Relaxed point defects in SrLu2Se4 (Pnma)

Each is one defect in a periodic cell, named by the atoms that it adds and removes. Nearby atoms may have rearranged, and its site needn't be the most stable one. Unless it was free, the lattice is the bulk crystal's, which may come from another functional.

Lu in place of one Se atom (Lu25Se47Sr12, charge +4, atomic moments summing to 0.4 μB), relaxed in r2SCAN+rVV10:
84
Lattice="0 -12.1406 0 -12.4088 0 0 0 0 -14.6516" pbc="T T T"
Lu -9.877 -11.128 -14.384
Se -4.264 -11.131 -14.272
Se -4.686 -7.128 -14.2
Se -4.685 -2.995 -14.2
Se -1.266 -6.983 -13.567
Se -1.267 -3.138 -13.569
Se -0.845 -11.131 -13.475
Lu -7.261 -7.066 -13.183
Lu -7.261 -3.058 -13.182
Lu -6.646 -11.131 -13.146
Lu -11.659 -5.058 -12.989
Lu -11.905 -8.793 -12.895
Lu -11.905 -1.326 -12.896
Se -9.892 -7.114 -12.166
Sr -3.372 -5.062 -12.163
Se -9.891 -3.005 -12.163
Sr -3.229 -9.07 -12.115
Sr -3.229 -1.054 -12.113
Se -6.587 -5.062 -11.467
Se -6.593 -9.09 -11.44
Se -6.587 -1.033 -11.442
Se -0.36 -5.062 -10.476
Se -0.316 -9.133 -10.406
Se -0.317 -0.988 -10.405
Se -3.664 -11.13 -9.781
Se -3.661 -7.08 -9.75
Sr -9.446 -5.061 -9.693
Se -3.662 -3.043 -9.749
Sr -9.431 -9.059 -9.616
Sr -9.426 -1.062 -9.615
Lu -5.422 -9.098 -8.894
Lu -5.448 -5.062 -8.903
Lu -5.421 -1.023 -8.896
Lu -1.076 -11.13 -8.663
Lu -1.039 -7.053 -8.705
Lu -1.037 -3.068 -8.706
Se -7.321 -11.13 -8.468
Se -7.321 -7.08 -8.431
Se -7.321 -3.04 -8.431
Se -10.842 -11.131 -7.749
Se -10.833 -7.07 -7.726
Se -10.833 -3.049 -7.726
Se -1.605 -9.095 -6.855
Se -1.603 -1.026 -6.855
Se -1.573 -5.06 -6.831
Se -5.062 -9.097 -6.176
Se -5.057 -5.062 -6.172
Se -5.062 -1.026 -6.177
Lu -11.405 -9.106 -5.895
Lu -11.362 -5.06 -5.85
Lu -11.403 -1.014 -5.894
Lu -6.902 -11.13 -5.776
Lu -6.943 -7.061 -5.708
Lu -6.943 -3.061 -5.707
Se -8.735 -9.076 -5
Se -8.733 -1.044 -4.997
Sr -2.981 -11.131 -4.897
Sr -2.981 -7.079 -4.894
Se -8.735 -5.061 -4.853
Sr -2.98 -3.041 -4.893
Se -12.04 -11.13 -4.109
Se -12.023 -7.11 -4.111
Se -12.021 -3.01 -4.11
Se -5.875 -11.131 -3.154
Se -5.926 -7.104 -3.106
Se -5.924 -3.019 -3.104
Sr -9.101 -11.127 -2.911
Sr -9.152 -7.074 -2.471
Sr -9.151 -3.043 -2.47
Se -2.523 -9.091 -2.446
Se -2.579 -5.062 -2.429
Se -2.522 -1.031 -2.444
Lu -0.779 -7.022 -1.661
Lu -0.778 -3.102 -1.661
Lu -0.834 -11.13 -1.623
Lu -5.13 -9.101 -1.469
Lu -5.13 -1.019 -1.467
Lu -5.232 -5.061 -1.391
Se -11.286 -5.062 -1.081
Se -11.226 -9.136 -1.02
Se -11.223 -0.986 -1.02
Se -7.848 -5.061 -0.395
Se -7.813 -9.309 -0.317
Se -7.813 -0.814 -0.311

Lu in place of one Sr atom (Lu49Se96Sr23, charge +1), relaxed in r2SCAN+rVV10:
168
Lattice="-12.4088 -12.1406 0 12.4088 -12.1406 0 0 -12.1406 14.6516" pbc="T T T"
Se -4.6 -19.231 0.426
Se -4.617 -15.175 0.441
Se 7.808 -15.168 0.428
Se -4.615 -11.129 0.442
Se 7.813 -11.129 0.422
Se -4.618 -7.082 0.441
Se -1.138 -23.269 1.106
Se -1.138 -19.231 1.102
Se -1.131 -15.172 1.12
Se -1.133 -11.127 1.123
Se -1.132 -7.087 1.12
Se -1.138 -3.029 1.107
Lu 5.171 -19.225 1.429
Lu -7.235 -15.173 1.429
Lu 5.178 -15.168 1.415
Lu -7.232 -11.131 1.427
Lu 5.187 -11.13 1.411
Lu 5.18 -7.088 1.411
Lu 0.749 -21.247 1.611
Lu 0.745 -17.202 1.613
Lu -11.659 -13.151 1.609
Lu 0.747 -13.147 1.629
Lu 0.75 -9.107 1.63
Lu 0.746 -5.059 1.613
Se 2.539 -23.27 2.442
Sr -3.231 -21.253 2.448
Sr -3.23 -17.197 2.442
Sr 9.178 -17.202 2.443
Se -9.875 -15.178 2.449
Se 2.542 -15.177 2.437
Sr -3.232 -13.153 2.436
Sr 9.178 -13.146 2.449
Se 2.551 -11.129 2.44
Sr -3.233 -9.105 2.436
Se 2.545 -7.081 2.437
Se 2.534 -19.222 2.451
Se 5.866 -13.15 3.15
Se 5.865 -9.107 3.147
Se -6.549 -17.206 3.152
Se 5.859 -17.191 3.153
Se -6.544 -13.151 3.166
Se -6.545 -9.108 3.164
Se -0.345 -25.3 4.157
Se -0.345 -21.239 4.158
Se -0.35 -17.173 4.171
Se -0.353 -13.152 4.186
Se -0.353 -9.106 4.186
Se -0.35 -5.084 4.17
Sr 2.982 -25.291 4.88
Se -3.664 -23.27 4.884
Sr 2.982 -21.248 4.882
Se -3.662 -19.223 4.878
Se 8.742 -19.23 4.885
Sr -9.433 -17.202 4.884
Sr 2.977 -17.196 4.885
Se -3.666 -15.17 4.885
Se 8.747 -15.176 4.879
Sr 2.976 -13.151 4.878
Se -3.657 -11.13 4.865
Sr 2.976 -9.108 4.878
Lu 6.968 -21.26 5.709
Lu -5.456 -21.246 5.702
Lu -5.455 -17.2 5.702
Lu 6.954 -17.201 5.702
Lu 6.955 -13.153 5.706
Lu -5.44 -13.141 5.711
Lu -1.025 -27.321 5.895
Lu -1.027 -23.27 5.892
Lu -1.025 -19.216 5.894
Lu -1.05 -15.163 5.922
Lu -1.036 -11.129 5.911
Lu -1.05 -7.094 5.921
Se 5.082 -23.271 6.216
Se -7.342 -19.221 6.202
Se 5.096 -19.243 6.23
Se -7.314 -15.157 6.229
Se 5.067 -15.178 6.204
Se 5.071 -11.13 6.198
Se 1.598 -27.317 6.875
Se 1.595 -23.269 6.881
Se -10.839 -19.242 6.887
Se 1.598 -19.222 6.876
Se 1.571 -15.156 6.886
Se 1.587 -11.13 6.882
Se -1.573 -25.292 7.767
Se -1.574 -21.245 7.766
Se -1.585 -17.198 7.771
Se 10.826 -17.201 7.772
Se -1.63 -13.064 7.864
Se -1.632 -9.191 7.863
Se -5.069 -25.294 8.443
Se -5.069 -21.245 8.441
Se -5.068 -17.197 8.44
Se 7.342 -17.2 8.439
Se 7.424 -21.319 8.474
Se -4.984 -13.079 8.474
Lu 1.041 -29.334 8.747
Lu 1.046 -25.294 8.75
Lu 1.043 -21.244 8.749
Lu 1.038 -17.202 8.746
Lu 1.041 -13.147 8.759
Lu 1.038 -9.114 8.758
Lu -6.949 -23.269 8.938
Lu 5.461 -23.27 8.945
Lu -6.95 -19.222 8.941
Lu 5.458 -15.177 8.942
Lu 5.486 -19.237 8.965
Lu -6.923 -15.158 8.963
Sr 9.437 -19.202 9.746
Sr -2.971 -15.194 9.746
Sr -2.967 -27.31 9.764
Se 3.687 -25.283 9.784
Sr -2.965 -23.269 9.767
Se -8.745 -21.252 9.782
Se 3.688 -21.255 9.781
Sr -2.968 -19.229 9.765
Se -8.727 -17.185 9.761
Se 3.679 -17.213 9.761
Se 3.665 -13.146 9.782
Lu -2.986 -11.121 9.775
Se 0.207 -11.13 10.439
Se 0.356 -31.358 10.477
Se 0.36 -27.315 10.488
Se 0.361 -23.269 10.486
Se 0.359 -19.223 10.487
Se 0.354 -15.18 10.481
Se 6.766 -23.27 11.397
Se -5.856 -27.313 11.488
Se 6.575 -27.317 11.488
Se -5.857 -23.269 11.487
Se -5.857 -19.227 11.488
Se 6.575 -19.221 11.49
Se 9.862 -21.319 12.016
Se -2.547 -13.079 12.017
Se -2.536 -29.351 12.194
Sr 3.235 -27.316 12.206
Se -2.536 -25.295 12.204
Sr -9.167 -23.269 12.218
Sr 3.202 -23.268 12.209
Se -2.536 -21.243 12.205
Sr -9.172 -19.22 12.205
Sr 3.235 -19.224 12.205
Se -2.538 -17.189 12.193
Sr 3.237 -15.178 12.205
Lu -0.749 -31.37 13.008
Lu -0.751 -27.32 13.031
Lu -0.75 -23.269 13.033
Lu 11.648 -23.271 13.021
Lu -0.751 -19.218 13.031
Lu -0.754 -15.172 13.012
Lu -5.168 -29.331 13.223
Lu -5.174 -25.289 13.224
Lu 7.265 -25.294 13.21
Lu -5.174 -21.25 13.224
Lu 7.264 -21.246 13.209
Lu -5.169 -17.207 13.222
Se 1.119 -33.4 13.51
Se 1.129 -29.353 13.521
Se 1.134 -25.299 13.541
Se 1.133 -21.24 13.542
Se 1.129 -17.186 13.521
Se 1.118 -13.142 13.509
Se 4.621 -29.337 14.207
Se -7.797 -25.294 14.209
Se 4.644 -25.278 14.17
Se 4.644 -21.261 14.171
Se -7.797 -21.246 14.21
Se 4.622 -17.201 14.205

One Sr vacancy (Lu48Se96Sr23, charge -2), relaxed in r2SCAN+rVV10:
167
Lattice="-12.4088 -12.1406 0 12.4088 -12.1406 0 0 -12.1406 14.6516" pbc="T T T"
Se -4.61 -15.174 0.445
Se -4.611 -11.129 0.443
Se -4.611 -7.083 0.445
Se -4.625 -19.217 0.459
Se 7.785 -15.181 0.458
Se 7.78 -11.129 0.466
Se -1.124 -23.267 1.086
Se -1.126 -19.213 1.139
Se -1.131 -15.176 1.119
Se -1.132 -11.128 1.11
Se -1.132 -7.081 1.118
Se -1.124 -3.043 1.137
Lu 5.175 -19.226 1.426
Lu -7.231 -15.171 1.426
Lu 5.175 -15.176 1.429
Lu -7.231 -11.131 1.428
Lu 5.17 -11.13 1.427
Lu 5.174 -7.077 1.431
Lu 0.744 -21.253 1.613
Lu 0.753 -17.2 1.628
Lu 0.75 -13.152 1.62
Lu -11.666 -13.139 1.612
Lu 0.751 -9.105 1.62
Lu 0.754 -5.059 1.627
Sr -3.22 -21.248 2.425
Se 2.542 -19.225 2.45
Sr -3.228 -17.198 2.448
Sr 9.181 -17.2 2.447
Se -9.867 -15.171 2.447
Sr 9.19 -13.149 2.425
Se 2.542 -23.268 2.451
Se 2.539 -15.175 2.457
Sr -3.226 -13.151 2.454
Se 2.537 -11.129 2.451
Sr -3.227 -9.107 2.453
Se 2.539 -7.082 2.458
Se -6.549 -17.192 3.164
Se 5.859 -17.204 3.161
Se -6.55 -13.152 3.161
Se 5.856 -13.153 3.168
Se -6.552 -9.106 3.159
Se 5.855 -9.104 3.166
Se -0.346 -25.294 4.171
Se -0.347 -21.244 4.172
Se -0.341 -17.192 4.172
Se -0.344 -13.138 4.156
Se -0.345 -9.121 4.155
Se -0.341 -5.064 4.171
Sr 2.979 -25.291 4.884
Se -3.659 -23.269 4.871
Sr 2.98 -21.248 4.885
Se -3.66 -19.223 4.875
Se 8.746 -19.223 4.873
Sr -9.436 -17.198 4.885
Sr 2.973 -17.199 4.885
Se -3.661 -15.176 4.874
Se 8.749 -15.175 4.875
Sr 2.967 -13.151 4.891
Se -3.674 -11.129 4.86
Sr 2.967 -9.106 4.892
Lu 6.951 -21.252 5.728
Lu -5.447 -21.245 5.705
Lu -5.446 -17.189 5.716
Lu 6.961 -17.207 5.711
Lu 6.964 -13.153 5.709
Lu -5.454 -13.149 5.732
Lu -1.027 -27.33 5.908
Lu -1.027 -23.269 5.904
Lu -1.027 -19.208 5.908
Lu -1.019 -15.143 5.921
Lu -1.02 -7.115 5.918
Lu -1.06 -11.129 5.953
Se 5.064 -23.271 6.221
Se -7.325 -19.222 6.205
Se 5.06 -19.211 6.185
Se -7.348 -15.187 6.187
Se 5.085 -15.175 6.206
Se 5.082 -11.129 6.207
Se 1.59 -27.317 6.885
Se 1.586 -23.27 6.881
Se -10.8 -19.215 6.882
Se 1.59 -19.222 6.885
Se 1.611 -15.183 6.882
Se 1.596 -11.128 6.869
Se -1.565 -13.154 7.749
Se -1.565 -9.103 7.748
Se -1.578 -25.296 7.774
Se -1.58 -21.241 7.773
Se -1.583 -17.183 7.78
Se 10.824 -17.216 7.778
Se -5.056 -25.295 8.447
Se -5.058 -21.243 8.445
Se 7.333 -21.227 8.425
Se 7.35 -17.214 8.448
Se -5.076 -13.169 8.428
Se -5.059 -17.181 8.451
Lu 1.011 -13.136 8.748
Lu 1.009 -9.119 8.749
Lu 1.031 -29.352 8.755
Lu 1.049 -25.295 8.756
Lu 1.046 -21.245 8.755
Lu 1.036 -17.187 8.756
Lu -6.951 -23.27 8.946
Lu -6.94 -19.209 8.946
Lu 5.468 -19.249 8.925
Lu 5.469 -15.186 8.946
Lu -6.942 -15.147 8.927
Lu 5.569 -23.267 8.976
Sr -2.964 -27.351 9.767
Se 3.67 -25.284 9.762
Sr -2.964 -23.269 9.768
Se 3.668 -21.252 9.761
Se -8.722 -21.233 9.753
Sr 9.451 -19.406 9.796
Sr -2.965 -19.187 9.768
Se -8.739 -17.197 9.773
Se 3.673 -17.2 9.774
Sr -2.956 -14.992 9.796
Se 3.687 -13.163 9.754
Se 0.361 -31.368 10.498
Se 0.354 -27.317 10.487
Se 0.347 -23.27 10.483
Se 0.355 -19.221 10.486
Se 0.364 -15.169 10.496
Se 0.504 -11.129 10.517
Se -5.846 -27.319 11.496
Se 6.536 -27.313 11.501
Se -5.845 -23.269 11.492
Se -5.847 -19.219 11.496
Se 6.536 -19.225 11.5
Se 6.423 -23.269 11.572
Se -2.528 -29.344 12.201
Sr 3.245 -27.31 12.2
Se -2.532 -25.296 12.199
Sr -9.182 -23.267 12.193
Sr 3.257 -23.268 12.203
Se -2.531 -21.243 12.2
Sr -9.183 -19.228 12.202
Sr 3.246 -19.229 12.201
Se -2.527 -17.191 12.201
Sr 3.226 -15.169 12.202
Se 9.869 -21.21 12.325
Se -2.538 -13.185 12.323
Lu 11.614 -23.266 12.932
Lu -0.743 -27.322 13.032
Lu -0.742 -23.27 13.029
Lu -0.743 -19.213 13.032
Lu -0.744 -15.155 13.048
Lu -0.749 -31.379 13.05
Lu -5.157 -29.351 13.225
Lu -5.163 -25.295 13.226
Lu 7.237 -25.277 13.219
Lu 7.235 -21.261 13.22
Lu -5.163 -21.244 13.226
Lu -5.158 -17.187 13.225
Se 1.145 -33.383 13.544
Se 1.144 -29.329 13.543
Se 1.135 -25.289 13.529
Se 1.134 -21.249 13.529
Se 1.146 -17.208 13.542
Se 1.146 -13.15 13.542
Se 4.625 -29.343 14.207
Se -7.78 -25.29 14.204
Se 4.604 -25.304 14.235
Se -7.78 -21.249 14.204
Se 4.603 -21.233 14.237
Se 4.625 -17.194 14.207

Sr in place of one Lu atom (Lu47Se96Sr25, charge -1), relaxed in r2SCAN+rVV10:
168
Lattice="-12.4088 -12.1406 0 12.4088 -12.1406 0 0 -12.1406 14.6516" pbc="T T T"
Se -4.611 -15.18 0.444
Se -4.611 -11.13 0.445
Se -4.613 -7.078 0.444
Se -4.619 -19.225 0.466
Se 7.79 -15.174 0.465
Se 7.794 -11.13 0.486
Se -1.136 -23.268 1.128
Se -1.137 -19.228 1.136
Se -1.137 -15.178 1.139
Se -1.133 -11.127 1.137
Se -1.137 -7.08 1.138
Se -1.137 -3.029 1.134
Lu 5.174 -19.217 1.425
Lu -7.232 -15.181 1.426
Lu 5.175 -15.175 1.443
Lu -7.224 -11.131 1.439
Lu 5.172 -11.131 1.441
Lu 5.174 -7.082 1.444
Lu 0.748 -21.25 1.627
Lu 0.742 -17.202 1.638
Lu 0.748 -13.152 1.632
Lu -11.663 -13.146 1.627
Lu 0.749 -9.103 1.632
Lu 0.741 -5.055 1.639
Se 2.542 -23.269 2.445
Sr -3.234 -21.248 2.462
Se 2.536 -19.225 2.454
Sr -3.239 -17.202 2.453
Sr 9.17 -17.197 2.452
Se -9.872 -15.174 2.452
Se 2.535 -15.179 2.461
Sr -3.235 -13.154 2.452
Sr 9.174 -13.151 2.462
Se 2.535 -11.129 2.465
Sr -3.236 -9.104 2.451
Se 2.535 -7.078 2.462
Se -6.512 -13.183 3.126
Se -6.514 -9.077 3.123
Se -6.556 -17.198 3.175
Se 5.852 -17.2 3.174
Se 5.854 -13.153 3.181
Se 5.853 -9.106 3.18
Se -0.337 -25.288 4.184
Se -0.336 -21.251 4.184
Se -0.35 -17.2 4.181
Se -0.341 -13.153 4.178
Se -0.341 -9.106 4.177
Se -0.35 -5.057 4.182
Sr 2.976 -25.295 4.882
Se -3.653 -23.27 4.904
Sr 2.976 -21.245 4.882
Se -3.672 -19.222 4.891
Se 8.745 -19.211 4.869
Sr -9.439 -17.196 4.898
Sr 2.968 -17.202 4.898
Se -3.662 -15.188 4.87
Se 8.738 -15.178 4.891
Sr 2.971 -13.155 4.897
Se -3.644 -11.129 4.884
Sr 2.971 -9.104 4.898
Lu -5.454 -21.248 5.72
Lu 6.957 -21.242 5.703
Lu -5.46 -17.191 5.727
Lu 6.945 -17.207 5.724
Lu -5.449 -13.157 5.707
Lu 6.958 -13.154 5.725
Lu -1.036 -27.317 5.915
Lu -1.007 -23.269 5.93
Se 5.094 -23.271 5.93
Lu -1.036 -19.222 5.914
Lu -1.038 -15.17 5.915
Lu -1.023 -11.129 5.918
Lu -1.038 -7.089 5.912
Se -7.34 -19.226 6.217
Se 5.056 -19.219 6.215
Se -7.351 -15.179 6.216
Se 5.068 -15.173 6.218
Se 5.073 -11.131 6.217
Se 1.576 -27.32 6.898
Se 1.626 -23.27 6.941
Se -10.825 -19.224 6.893
Se 1.576 -19.22 6.897
Se 1.584 -15.175 6.895
Se 1.6 -11.129 6.895
Se -1.594 -25.294 7.78
Se -1.594 -21.245 7.78
Se -1.595 -17.195 7.775
Se 10.814 -17.206 7.774
Se -1.576 -13.145 7.783
Se -1.577 -9.113 7.782
Se 7.375 -21.14 8.408
Se -5.033 -13.258 8.411
Se -5.072 -25.289 8.461
Se -5.073 -21.252 8.459
Se -5.082 -17.223 8.463
Se 7.328 -17.176 8.46
Lu 1.026 -29.348 8.766
Lu 1.022 -25.315 8.795
Sr 5.258 -23.269 8.849
Lu 1.022 -21.223 8.796
Lu 1.027 -17.194 8.766
Lu 1.032 -13.148 8.767
Lu 1.03 -9.11 8.765
Lu -6.955 -23.272 8.957
Lu -6.962 -19.228 8.959
Lu 5.447 -19.215 8.971
Lu -6.964 -15.181 8.971
Lu 5.449 -15.172 8.96
Sr -2.98 -27.321 9.785
Sr -2.974 -23.269 9.781
Se -8.746 -21.257 9.788
Sr -2.981 -19.22 9.785
Sr 9.425 -19.222 9.77
Se -8.754 -17.234 9.794
Se 3.655 -17.165 9.795
Sr -2.983 -15.178 9.771
Se 3.664 -13.145 9.79
Sr -3.078 -11.129 9.76
Se 3.556 -25.467 9.903
Se 3.557 -21.071 9.903
Se 0.339 -31.371 10.5
Se 0.274 -27.351 10.495
Se 0.324 -23.27 10.503
Se 0.275 -19.19 10.496
Se 0.34 -15.17 10.498
Se 0.345 -11.128 10.499
Se -5.862 -27.319 11.508
Se 6.551 -27.321 11.515
Se -5.858 -23.27 11.503
Se 6.563 -23.269 11.549
Se -5.863 -19.222 11.507
Se 6.552 -19.219 11.516
Se -2.55 -29.349 12.225
Se -2.544 -25.29 12.219
Sr -9.185 -23.27 12.221
Sr 3.248 -23.27 12.212
Se -2.545 -21.25 12.22
Se 9.865 -21.247 12.213
Sr -9.185 -19.232 12.22
Se -2.55 -17.193 12.225
Sr 3.224 -15.167 12.221
Se -2.544 -13.152 12.212
Sr 3.206 -27.353 12.261
Sr 3.207 -19.187 12.262
Lu -0.764 -31.371 13.045
Lu -0.767 -27.321 13.049
Lu 11.644 -23.27 13.032
Lu -0.766 -19.222 13.05
Lu -0.763 -15.169 13.041
Lu -0.75 -23.269 13.05
Lu -5.179 -29.347 13.243
Lu -5.177 -25.294 13.236
Lu 7.228 -25.278 13.238
Lu 7.228 -21.262 13.239
Lu -5.179 -21.246 13.237
Lu -5.179 -17.193 13.242
Se 1.125 -33.389 13.542
Se 1.122 -25.299 13.545
Se 1.124 -21.241 13.545
Se 1.125 -13.151 13.542
Se 1.116 -29.35 13.552
Se 1.116 -17.19 13.553
Se 4.61 -29.341 14.223
Se -7.796 -25.291 14.214
Se 4.607 -25.297 14.237
Se -7.797 -21.25 14.215
Se 4.608 -21.243 14.238
Se 4.611 -17.198 14.224
